Relaxed structures from a DFT study of EtCpH adsorbed on Rh(111)

They can include metastable forms and reference structures, such as a clean host or a free molecule. Learned potentials proposed many of the starting structures, and made any amorphous part.

A slab (C7H10Rh64), relaxed in rev-vdW-DF2 with the first 32 atoms held:
81
Lattice="10.7803 0 0 -5.3901 9.336 0 0 0 25" pbc="T T F"
Rh 0 1.556 6
Rh 2.695 1.556 6
Rh 5.39 1.556 6
Rh 8.085 1.556 6
Rh -1.347 3.89 6
Rh 1.347 3.89 6
Rh 4.043 3.89 6
Rh 6.738 3.89 6
Rh -2.695 6.224 6
Rh 0 6.224 6
Rh 2.695 6.224 6
Rh 5.39 6.224 6
Rh -4.043 8.558 6
Rh -1.348 8.558 6
Rh 1.348 8.558 6
Rh 4.043 8.558 6
Rh 1.347 0.778 8.2
Rh 4.043 0.778 8.2
Rh 6.738 0.778 8.2
Rh 9.433 0.778 8.2
Rh 0 3.112 8.2
Rh 2.695 3.112 8.2
Rh 5.39 3.112 8.2
Rh 8.085 3.112 8.2
Rh -1.347 5.446 8.2
Rh 1.347 5.446 8.2
Rh 4.043 5.446 8.2
Rh 6.738 5.446 8.2
Rh -2.695 7.78 8.2
Rh 0 7.78 8.2
Rh 2.695 7.78 8.2
Rh 5.39 7.78 8.2
Rh -0.004 0.01 10.391
Rh 5.385 0.003 10.368
Rh 8.099 0.001 10.373
Rh -1.347 2.332 10.376
Rh 1.32 2.32 10.395
Rh 4.024 2.329 10.37
Rh 6.745 2.326 10.367
Rh -0.003 4.668 10.36
Rh 2.687 4.67 10.366
Rh 5.383 4.677 10.358
Rh 8.079 4.671 10.362
Rh -1.356 7.008 10.359
Rh 1.348 7.01 10.363
Rh 4.045 7.021 10.373
Rh 6.729 7.015 10.363
Rh -2.72 9.334 10.374
Rh 2.711 1.56 12.529
Rh 5.385 1.56 12.531
Rh 8.046 1.581 12.525
Rh -1.368 3.925 12.522
Rh 1.357 3.918 12.529
Rh 4.041 3.893 12.529
Rh 6.719 3.896 12.525
Rh -2.698 6.227 12.524
Rh -0.004 6.239 12.52
Rh 2.686 6.235 12.528
Rh 5.386 6.197 12.514
Rh -1.341 8.555 12.525
Rh 1.337 8.559 12.53
Rh -4.041 8.539 12.616
Rh 4.059 8.541 12.62
Rh -0.015 1.613 12.722
C 4.759 8.872 14.61
C 9.91 0.982 14.689
C -4.544 8.682 14.66
H 2.44 0.917 14.796
H -1.395 3.938 14.81
H 8.926 1.396 14.933
C 0.362 1.693 14.872
H 1.181 3.69 14.878
H -4.184 7.759 15.129
H 4.087 8.177 15.133
C 1.429 0.657 15.185
C 0.495 3.063 15.497
C -0.805 3.814 15.745
H -0.609 4.825 16.128
H 1.549 0.601 16.292
H 1.036 2.938 16.456
H -1.45 3.285 16.463

A slab (C7H10Rh64), relaxed in rev-vdW-DF2 with the first 32 atoms held:
81
Lattice="10.7803 0 0 -5.3901 9.336 0 0 0 25" pbc="T T F"
Rh 0 1.556 6
Rh 2.695 1.556 6
Rh 5.39 1.556 6
Rh 8.085 1.556 6
Rh -1.347 3.89 6
Rh 1.347 3.89 6
Rh 4.043 3.89 6
Rh 6.738 3.89 6
Rh -2.695 6.224 6
Rh 0 6.224 6
Rh 2.695 6.224 6
Rh 5.39 6.224 6
Rh -4.043 8.558 6
Rh -1.348 8.558 6
Rh 1.348 8.558 6
Rh 4.043 8.558 6
Rh 1.347 0.778 8.2
Rh 4.043 0.778 8.2
Rh 6.738 0.778 8.2
Rh 9.433 0.778 8.2
Rh 0 3.112 8.2
Rh 2.695 3.112 8.2
Rh 5.39 3.112 8.2
Rh 8.085 3.112 8.2
Rh -1.347 5.446 8.2
Rh 1.347 5.446 8.2
Rh 4.043 5.446 8.2
Rh 6.738 5.446 8.2
Rh -2.695 7.78 8.2
Rh 0 7.78 8.2
Rh 2.695 7.78 8.2
Rh 5.39 7.78 8.2
Rh -0.008 0.031 10.396
Rh 2.682 0.003 10.358
Rh 5.384 0.003 10.36
Rh 8.084 0.01 10.367
Rh -1.342 2.345 10.391
Rh 1.331 2.332 10.369
Rh 4.031 2.334 10.36
Rh 6.743 2.336 10.366
Rh -2.682 4.658 10.391
Rh -0.012 4.663 10.369
Rh 2.673 4.66 10.37
Rh 5.391 4.668 10.358
Rh -1.356 6.999 10.359
Rh 1.337 6.999 10.359
Rh 4.038 7.01 10.359
Rh 6.73 7.005 10.364
Rh 2.703 1.542 12.52
Rh 8.039 1.54 12.532
Rh 5.36 1.556 12.524
Rh 1.358 3.901 12.511
Rh 4.031 3.893 12.524
Rh 6.696 3.906 12.523
Rh -2.714 6.245 12.529
Rh -0.016 6.249 12.514
Rh 2.684 6.224 12.526
Rh 5.375 6.224 12.526
Rh 1.327 8.545 12.524
Rh 4.024 8.531 12.516
Rh -4.041 8.551 12.529
Rh -1.356 8.561 12.528
Rh -0.016 1.537 12.746
Rh -1.381 3.903 12.724
H 7.992 1.476 14.52
C 0.365 2.5 14.693
C -0.381 3.773 14.68
C -0.558 1.405 14.833
C -1.784 3.485 14.776
H 1.412 2.448 15.004
H 0.077 4.716 14.987
C 8.841 2.006 15.065
H -4.599 9.104 15.14
H 8.282 4.198 15.194
H 4.475 8.656 15.222
C 10.588 0.106 15.513
H 8.529 1.859 16.121
C 10.641 0.225 17.044
H 0.582 0.996 17.354
H 9.661 0.484 17.47
H 5.563 8.605 17.488

A slab (C7H10Rh64), relaxed in rev-vdW-DF2 with the first 32 atoms held:
81
Lattice="10.7803 0 0 -5.3901 9.336 0 0 0 25" pbc="T T F"
Rh 0 1.556 6
Rh 2.695 1.556 6
Rh 5.39 1.556 6
Rh 8.085 1.556 6
Rh -1.347 3.89 6
Rh 1.347 3.89 6
Rh 4.043 3.89 6
Rh 6.738 3.89 6
Rh -2.695 6.224 6
Rh 0 6.224 6
Rh 2.695 6.224 6
Rh 5.39 6.224 6
Rh -4.043 8.558 6
Rh -1.348 8.558 6
Rh 1.348 8.558 6
Rh 4.043 8.558 6
Rh 1.347 0.778 8.2
Rh 4.043 0.778 8.2
Rh 6.738 0.778 8.2
Rh 9.433 0.778 8.2
Rh 0 3.112 8.2
Rh 2.695 3.112 8.2
Rh 5.39 3.112 8.2
Rh 8.085 3.112 8.2
Rh -1.347 5.446 8.2
Rh 1.347 5.446 8.2
Rh 4.043 5.446 8.2
Rh 6.738 5.446 8.2
Rh -2.695 7.78 8.2
Rh 0 7.78 8.2
Rh 2.695 7.78 8.2
Rh 5.39 7.78 8.2
Rh 2.691 0.003 10.366
Rh 5.398 0 10.367
Rh 10.768 0 10.372
Rh 1.327 2.33 10.373
Rh 4.043 2.333 10.358
Rh 6.747 2.32 10.373
Rh 9.419 2.323 10.373
Rh -0.007 4.671 10.365
Rh 2.686 4.686 10.367
Rh 5.382 4.672 10.365
Rh 8.08 4.667 10.36
Rh -1.347 7.007 10.361
Rh 1.35 7.024 10.379
Rh 4.035 7.034 10.399
Rh 6.728 7.005 10.36
Rh 2.694 9.334 10.388
Rh 0.02 1.574 12.528
Rh 2.687 1.567 12.529
Rh 5.345 1.576 12.516
Rh -1.359 3.904 12.529
Rh 1.338 3.893 12.532
Rh 4.025 3.889 12.524
Rh 6.73 3.898 12.521
Rh -2.693 6.223 12.522
Rh -0.017 6.223 12.527
Rh 2.679 6.212 12.528
Rh 5.399 6.205 12.53
Rh -4.022 8.555 12.524
Rh -1.362 8.56 12.528
Rh 8.034 1.56 12.595
Rh 1.317 8.562 12.636
Rh 4.089 8.538 12.714
C 9.296 0.453 14.624
C 7.895 0.873 14.596
H 5.365 5.829 14.729
C 1.689 8.963 14.677
H 10.11 1.149 14.866
H 2.395 6.853 14.895
C 4.016 8.373 14.866
H 7.579 1.79 15.109
C 2.621 7.884 15.237
H -4.638 8.228 15.151
H 0.704 9.053 15.152
C 5.216 7.832 15.611
C 5.292 6.317 15.728
H 4.402 5.894 16.218
H 6.185 6.008 16.291
H 2.536 7.86 16.349
H 5.175 8.263 16.633

A slab (C7H10Rh64), relaxed in rev-vdW-DF2 with the first 32 atoms held:
81
Lattice="10.7803 0 0 -5.3901 9.336 0 0 0 25" pbc="T T F"
Rh 0 1.556 6
Rh 2.695 1.556 6
Rh 5.39 1.556 6
Rh 8.085 1.556 6
Rh -1.347 3.89 6
Rh 1.347 3.89 6
Rh 4.043 3.89 6
Rh 6.738 3.89 6
Rh -2.695 6.224 6
Rh 0 6.224 6
Rh 2.695 6.224 6
Rh 5.39 6.224 6
Rh -4.043 8.558 6
Rh -1.348 8.558 6
Rh 1.348 8.558 6
Rh 4.043 8.558 6
Rh 1.347 0.778 8.2
Rh 4.043 0.778 8.2
Rh 6.738 0.778 8.2
Rh 9.433 0.778 8.2
Rh 0 3.112 8.2
Rh 2.695 3.112 8.2
Rh 5.39 3.112 8.2
Rh 8.085 3.112 8.2
Rh -1.347 5.446 8.2
Rh 1.347 5.446 8.2
Rh 4.043 5.446 8.2
Rh 6.738 5.446 8.2
Rh -2.695 7.78 8.2
Rh 0 7.78 8.2
Rh 2.695 7.78 8.2
Rh 5.39 7.78 8.2
Rh 2.681 0 10.36
Rh 5.394 0.003 10.364
Rh 8.09 0.01 10.392
Rh 1.325 2.325 10.369
Rh 4.043 2.334 10.357
Rh 6.751 2.324 10.389
Rh 9.422 2.328 10.368
Rh -0.01 4.666 10.358
Rh 2.691 4.677 10.359
Rh 5.382 4.672 10.365
Rh 8.076 4.665 10.358
Rh -1.354 7.005 10.358
Rh 1.346 7.013 10.367
Rh 4.034 7.032 10.397
Rh 6.725 7.006 10.357
Rh 5.369 9.333 10.373
Rh 0.009 1.567 12.512
Rh 2.683 1.559 12.524
Rh 5.348 1.574 12.521
Rh -1.363 3.914 12.514
Rh 1.336 3.889 12.527
Rh 4.027 3.887 12.524
Rh 6.721 3.91 12.525
Rh -2.7 6.227 12.524
Rh -0.021 6.211 12.524
Rh 2.679 6.196 12.519
Rh 5.395 6.217 12.532
Rh -4.036 8.549 12.518
Rh 1.298 8.543 12.532
Rh -1.379 8.559 12.522
Rh 8.059 1.568 12.717
Rh 4.021 8.532 12.776
H 1.167 8.546 14.5
C 9.752 0.107 14.732
C 9.055 1.408 14.684
C 7.639 1.179 14.764
H 5.567 6.489 14.772
C 3.395 8.386 14.861
H -1.236 2.336 14.987
H 0.013 0.029 15.051
H 3.025 6.278 15.059
C 2.033 9.045 15.051
H 6.951 1.92 15.176
C 3.611 7.07 15.574
C 5.051 6.613 15.749
H 1.699 8.907 16.103
H 5.091 5.639 16.258
H 5.644 7.335 16.331
H 3.143 7.167 16.574

A slab (C7H10Rh64), relaxed in rev-vdW-DF2 with the first 32 atoms held:
81
Lattice="10.7803 0 0 -5.3901 9.336 0 0 0 25" pbc="T T F"
Rh 0 1.556 6
Rh 2.695 1.556 6
Rh 5.39 1.556 6
Rh 8.085 1.556 6
Rh -1.347 3.89 6
Rh 1.347 3.89 6
Rh 4.043 3.89 6
Rh 6.738 3.89 6
Rh -2.695 6.224 6
Rh 0 6.224 6
Rh 2.695 6.224 6
Rh 5.39 6.224 6
Rh -4.043 8.558 6
Rh -1.348 8.558 6
Rh 1.348 8.558 6
Rh 4.043 8.558 6
Rh 1.347 0.778 8.2
Rh 4.043 0.778 8.2
Rh 6.738 0.778 8.2
Rh 9.433 0.778 8.2
Rh 0 3.112 8.2
Rh 2.695 3.112 8.2
Rh 5.39 3.112 8.2
Rh 8.085 3.112 8.2
Rh -1.347 5.446 8.2
Rh 1.347 5.446 8.2
Rh 4.043 5.446 8.2
Rh 6.738 5.446 8.2
Rh -2.695 7.78 8.2
Rh 0 7.78 8.2
Rh 2.695 7.78 8.2
Rh 5.39 7.78 8.2
Rh -0.009 0.018 10.367
Rh 2.687 0.004 10.365
Rh 8.078 0.003 10.365
Rh 4.032 2.337 10.36
Rh 6.738 2.339 10.361
Rh -1.345 2.356 10.379
Rh 1.339 2.366 10.399
Rh -2.688 4.668 10.367
Rh -0.001 4.665 10.387
Rh 2.683 4.668 10.372
Rh 5.386 4.67 10.366
Rh -4.042 7.001 10.358
Rh -1.338 6.988 10.373
Rh 1.334 6.991 10.373
Rh 4.022 6.998 10.373
Rh -0.005 9.335 10.36
Rh -0.017 1.544 12.527
Rh 2.703 1.537 12.53
Rh 5.392 1.555 12.522
Rh 8.067 1.554 12.526
Rh 4.062 3.887 12.525
Rh 6.723 3.892 12.528
Rh -2.741 6.244 12.516
Rh 2.715 6.242 12.527
Rh 5.381 6.234 12.529
Rh -4.061 8.557 12.524
Rh -1.356 8.566 12.521
Rh 1.335 8.571 12.529
Rh 4.032 8.561 12.532
Rh -1.378 3.894 12.635
Rh -0.051 6.228 12.595
Rh 1.392 3.87 12.713
C 1.21 5.115 14.624
C -0.19 5.54 14.595
H 2.666 1.155 14.72
C -1.01 4.297 14.676
H -0.312 2.185 14.894
C 1.314 3.699 14.867
H 2.026 5.808 14.866
H -0.504 6.458 15.107
C -0.082 3.215 15.237
H 3.439 3.549 15.153
H -1.995 4.391 15.15
C 2.512 3.154 15.612
C 2.586 1.638 15.721
H 1.692 1.212 16.201
H 3.474 1.323 16.287
H -0.168 3.191 16.349
H 2.472 3.579 16.637
